Relaxed structures: Fm-3m TiN(100) on Fddd TiSi2(111)

10 cells of TiN(100) on 4 of TiSi2(111), with [011] along [01-1]; the film is strained by +2.1% and −1.7% in the plane and +0.1% along its normal. The learned potential PET-MAD placed the film on the substrate, for up to three pairs of terminations. DFT then relaxed up to 6 Å on each side of the interface, with the rest of the substrate held and the rest of the film rigid, and the same atoms of each slab alone.

The interface (60 N, 64 Si and 92 Ti atoms), relaxed in r2SCAN+rVV10:
216
Lattice="-3.557 4.729 0 -11.912 -9.4581 0 0 0 40.32" pbc="T T F"
Si -13.074 -5.489 6.988
Si -8.318 -5.489 6.988
Si -7.118 -0.76 6.988
Si -2.362 -0.76 6.988
Si -11.777 -7.425 7.566
Si -10.578 -2.695 7.566
Si -5.821 -2.695 7.566
Si -4.622 2.034 7.566
Ti -10.65 -5.149 7.911
Ti -9.451 -0.42 7.911
Ti -4.694 -0.42 7.911
Ti -3.495 4.309 7.911
Ti -13.033 -3.191 8.711
Ti -8.276 -3.191 8.711
Ti -7.077 1.538 8.711
Ti -2.32 1.538 8.711
Si -12.987 -5.703 9.323
Si -8.231 -5.703 9.323
Si -7.031 -0.974 9.323
Si -2.275 -0.974 9.323
Si -11.823 -8.519 10.053
Si -10.624 -3.79 10.053
Si -5.867 -3.79 10.053
Si -4.668 0.939 10.053
Si -10.694 -6.29 10.325
Si -9.494 -1.561 10.325
Si -4.738 -1.561 10.325
Si -3.538 3.168 10.325
Si -13.095 -4.315 11.299
Si -8.338 -4.315 11.299
Si -7.139 0.414 11.299
Si -2.382 0.414 11.299
Ti -13.037 -6.876 11.609
Ti -11.838 -2.147 11.609
Ti -7.081 -2.147 11.609
Ti -5.882 2.582 11.609
Ti -10.671 -4.947 12.516
Ti -9.471 -0.218 12.516
Ti -4.715 -0.218 12.516
Ti -3.515 4.511 12.516
Si -10.65 -7.469 12.84
Si -9.451 -2.74 12.84
Si -4.694 -2.74 12.84
Si -3.495 1.989 12.84
Si -13.028 -5.555 13.769
Si -8.272 -5.556 13.769
Si -7.072 -0.826 13.769
Si -2.316 -0.826 13.769
Si -11.891 -3.327 14.05
Si -7.135 -3.327 14.05
Si -5.935 1.402 14.05
Si -1.179 1.402 14.05
Si -10.712 -6.143 14.979
Si -9.513 -1.414 14.979
Si -4.756 -1.414 14.979
Si -3.557 3.315 14.979
Ti -14.249 -3.936 15.303
Ti -9.492 -3.936 15.303
Ti -8.293 0.793 15.303
Ti -3.536 0.793 15.303
Ti -13.077 -6.734 16.225
Ti -7.136 -2.007 16.229
Ti -5.939 2.723 16.205
Ti -11.878 -2.02 16.26
Si -7.087 -4.544 16.509
Si -5.896 0.19 16.506
Si -1.134 0.182 16.522
Si -11.843 -4.549 16.553
Si -10.666 -7.327 17.491
Si -9.472 -2.58 17.489
Si -4.733 -2.54 17.481
Si -3.515 2.173 17.468
Si -3.572 -0.35 17.708
Si -8.336 -0.318 17.722
Si -14.28 -5.084 17.768
Si -9.541 -5.078 17.76
Si -5.959 1.569 18.544
Si -7.135 -3.178 18.603
Si -1.197 1.543 18.583
Si -11.868 -3.246 18.748
Ti -11.886 -5.746 19.069
Ti -10.689 -0.958 19.05
Ti -4.739 3.762 19.14
Ti -5.942 -0.934 19.186
Ti -3.598 0.952 19.825
Ti -8.274 0.954 19.912
Ti -10.782 -8.549 19.971
Ti -9.422 -3.825 19.973
Si -8.382 -1.535 20.058
Si -3.575 -1.521 20.113
Si -14.254 -6.307 20.186
Si -9.514 -6.344 20.159
Si -1.311 1.163 21.016
Si -5.809 1.421 20.998
Si -6.686 -2.791 21.072
Si -11.034 -2.385 21.146
N -11.367 -6.337 22.947
Ti -13.414 -6.028 22.931
Ti -6.862 -4.672 22.912
N -8.978 -4.46 22.909
Ti -11.062 -4.303 22.932
N -13.142 -3.999 22.907
Ti -4.477 -2.796 22.928
N -6.579 -2.53 22.922
Ti -8.67 -2.358 22.925
N -10.762 -2.049 22.918
Ti -2.137 -0.934 22.948
N -8.364 -0.211 22.931
N -1.784 1.202 22.902
Ti -3.856 1.464 22.925
N -5.954 1.68 22.901
Ti -11.609 -8.472 23.012
Ti -9.367 -6.629 22.95
N -4.197 -0.691 22.963
Ti -6.295 -0.448 22.989
N -3.598 3.565 22.972
N -11.642 -8.477 25.035
N -9.276 -6.578 25.013
N -13.426 -6.11 25.002
N -6.892 -4.69 24.984
Ti -8.97 -4.448 25.008
N -11.048 -4.215 24.992
N -4.496 -2.803 24.986
Ti -6.592 -2.58 25.007
N -8.671 -2.324 24.995
Ti -10.753 -2.074 24.991
N -2.112 -0.913 24.995
Ti -4.186 -0.664 25.024
N -6.279 -0.438 25.004
Ti -8.376 -0.205 25.021
Ti -1.815 1.209 25.017
N -3.884 1.45 24.991
Ti -5.952 1.698 25.018
Ti -3.592 3.572 25.029
Ti -11.351 -6.34 25.058
Ti -13.123 -3.982 25.051
Ti -11.654 -8.469 27.113
Ti -9.262 -6.577 27.107
Ti -13.429 -6.104 27.112
Ti -6.882 -4.685 27.103
N -8.963 -4.45 27.132
Ti -11.039 -4.203 27.107
N -13.123 -3.977 27.149
Ti -4.499 -2.803 27.106
N -6.58 -2.558 27.127
Ti -8.662 -2.325 27.104
N -10.741 -2.083 27.123
Ti -2.118 -0.907 27.107
N -4.199 -0.672 27.14
Ti -6.28 -0.431 27.094
N -8.359 -0.196 27.136
N -1.816 1.226 27.137
Ti -3.896 1.456 27.109
N -5.976 1.697 27.134
N -3.595 3.586 27.145
N -11.346 -6.337 27.151
N -11.646 -8.471 29.216
N -9.264 -6.58 29.216
Ti -11.346 -6.343 29.246
N -13.425 -6.107 29.216
N -6.881 -4.688 29.216
Ti -8.964 -4.452 29.246
N -11.042 -4.215 29.216
Ti -13.124 -3.979 29.246
N -4.499 -2.796 29.216
Ti -6.581 -2.56 29.246
N -8.66 -2.323 29.216
Ti -10.742 -2.087 29.246
N -2.116 -0.905 29.216
Ti -4.199 -0.668 29.246
N -6.277 -0.432 29.216
Ti -8.36 -0.195 29.246
Ti -1.816 1.223 29.246
N -3.895 1.46 29.216
Ti -5.977 1.696 29.246
Ti -3.595 3.588 29.246
Ti -11.648 -8.473 31.325
Ti -9.266 -6.581 31.325
N -11.345 -6.345 31.345
Ti -13.427 -6.108 31.325
Ti -6.884 -4.69 31.325
N -8.963 -4.453 31.345
Ti -11.044 -4.217 31.325
N -13.123 -3.98 31.345
Ti -4.501 -2.798 31.325
N -6.58 -2.561 31.345
Ti -8.662 -2.325 31.325
N -10.741 -2.088 31.345
Ti -2.119 -0.906 31.325
N -4.198 -0.67 31.345
Ti -6.28 -0.433 31.325
N -8.359 -0.197 31.345
N -1.815 1.222 31.345
Ti -3.897 1.458 31.325
N -5.976 1.695 31.345
N -3.594 3.586 31.345
Ti -11.345 -6.346 33.323
Ti -8.962 -4.454 33.323
Ti -13.123 -3.981 33.323
Ti -6.58 -2.563 33.323
Ti -10.741 -2.09 33.323
Ti -4.197 -0.671 33.323
Ti -8.358 -0.198 33.323
Ti -1.815 1.221 33.323
Ti -5.976 1.694 33.323
Ti -3.594 3.585 33.323
N -11.645 -8.47 33.503
N -9.263 -6.579 33.503
N -13.424 -6.106 33.503
N -6.88 -4.687 33.503
N -11.041 -4.214 33.503
N -4.498 -2.796 33.503
N -8.659 -2.323 33.503
N -2.115 -0.904 33.503
N -6.276 -0.431 33.503
N -3.894 1.461 33.503

The strained slab of Fm-3m TiN(100) alone (60 N and 60 Ti atoms), relaxed in r2SCAN+rVV10:
120
Lattice="-3.557 4.729 0 -11.912 -9.4581 0 0 0 24" pbc="T T F"
N -11.279 -6.231 6.689
N -8.897 -4.339 6.689
N -13.058 -3.866 6.689
N -6.515 -2.447 6.689
N -10.675 -1.975 6.689
N -4.132 -0.556 6.689
N -8.293 -0.083 6.689
N -1.75 1.336 6.689
N -5.911 1.809 6.689
N -3.528 3.7 6.689
Ti -11.582 -8.359 6.86
Ti -9.199 -6.468 6.86
Ti -13.36 -5.994 6.86
Ti -6.817 -4.576 6.86
Ti -10.977 -4.103 6.859
Ti -4.434 -2.685 6.86
Ti -8.595 -2.211 6.86
Ti -2.052 -0.793 6.86
Ti -6.212 -0.32 6.86
Ti -3.83 1.572 6.86
N -11.581 -8.359 8.829
N -9.199 -6.467 8.829
N -13.36 -5.994 8.829
N -6.816 -4.575 8.829
N -10.977 -4.102 8.829
N -4.434 -2.684 8.829
N -8.595 -2.211 8.829
N -2.051 -0.792 8.829
N -6.212 -0.319 8.829
N -3.83 1.572 8.829
Ti -11.279 -6.23 8.869
Ti -8.897 -4.339 8.869
Ti -13.057 -3.866 8.869
Ti -6.514 -2.447 8.869
Ti -10.675 -1.974 8.869
Ti -4.132 -0.556 8.869
Ti -8.293 -0.083 8.869
Ti -1.75 1.336 8.869
Ti -5.911 1.809 8.869
Ti -3.528 3.7 8.869
Ti -11.581 -8.359 10.918
Ti -9.198 -6.467 10.918
Ti -13.359 -5.994 10.918
Ti -6.816 -4.576 10.918
Ti -10.977 -4.102 10.918
Ti -4.434 -2.684 10.918
Ti -8.594 -2.211 10.918
Ti -2.051 -0.792 10.918
Ti -6.212 -0.319 10.918
Ti -3.83 1.572 10.918
N -11.279 -6.231 10.974
N -8.896 -4.339 10.974
N -13.057 -3.866 10.974
N -6.514 -2.447 10.974
N -10.675 -1.974 10.974
N -4.132 -0.556 10.974
N -8.293 -0.083 10.974
N -1.749 1.336 10.974
N -5.91 1.809 10.974
N -3.528 3.7 10.974
N -11.58 -8.358 13.043
N -9.197 -6.466 13.043
N -13.358 -5.993 13.043
N -6.815 -4.575 13.043
N -10.976 -4.102 13.043
N -4.433 -2.683 13.043
N -8.594 -2.21 13.043
N -2.05 -0.791 13.043
N -6.211 -0.319 13.043
N -3.829 1.573 13.043
Ti -11.28 -6.23 13.073
Ti -8.897 -4.338 13.073
Ti -13.058 -3.865 13.073
Ti -6.515 -2.446 13.073
Ti -10.676 -1.974 13.073
Ti -4.133 -0.555 13.073
Ti -8.293 -0.082 13.073
Ti -1.75 1.337 13.073
Ti -5.911 1.81 13.073
Ti -3.529 3.701 13.073
Ti -11.582 -8.359 15.152
Ti -9.2 -6.468 15.152
N -11.279 -6.231 15.172
Ti -13.361 -5.995 15.152
Ti -6.817 -4.576 15.152
N -8.896 -4.34 15.172
Ti -10.978 -4.103 15.152
N -13.057 -3.867 15.172
Ti -4.435 -2.685 15.152
N -6.514 -2.448 15.172
Ti -8.596 -2.212 15.152
N -10.675 -1.975 15.172
Ti -2.053 -0.793 15.152
N -4.131 -0.556 15.172
Ti -6.213 -0.32 15.152
N -8.292 -0.084 15.172
N -1.749 1.335 15.172
Ti -3.831 1.572 15.152
N -5.91 1.808 15.172
N -3.527 3.7 15.172
Ti -11.278 -6.232 17.15
Ti -8.896 -4.341 17.15
Ti -13.057 -3.868 17.15
Ti -6.514 -2.449 17.15
Ti -10.675 -1.976 17.15
Ti -4.131 -0.558 17.15
Ti -8.292 -0.085 17.15
Ti -1.749 1.334 17.15
Ti -5.91 1.807 17.15
Ti -3.527 3.698 17.15
N -11.579 -8.357 17.33
N -9.196 -6.465 17.33
N -13.357 -5.992 17.33
N -6.814 -4.574 17.33
N -10.975 -4.101 17.33
N -4.432 -2.682 17.33
N -8.592 -2.209 17.33
N -2.049 -0.79 17.33
N -6.21 -0.317 17.33
N -3.828 1.574 17.33
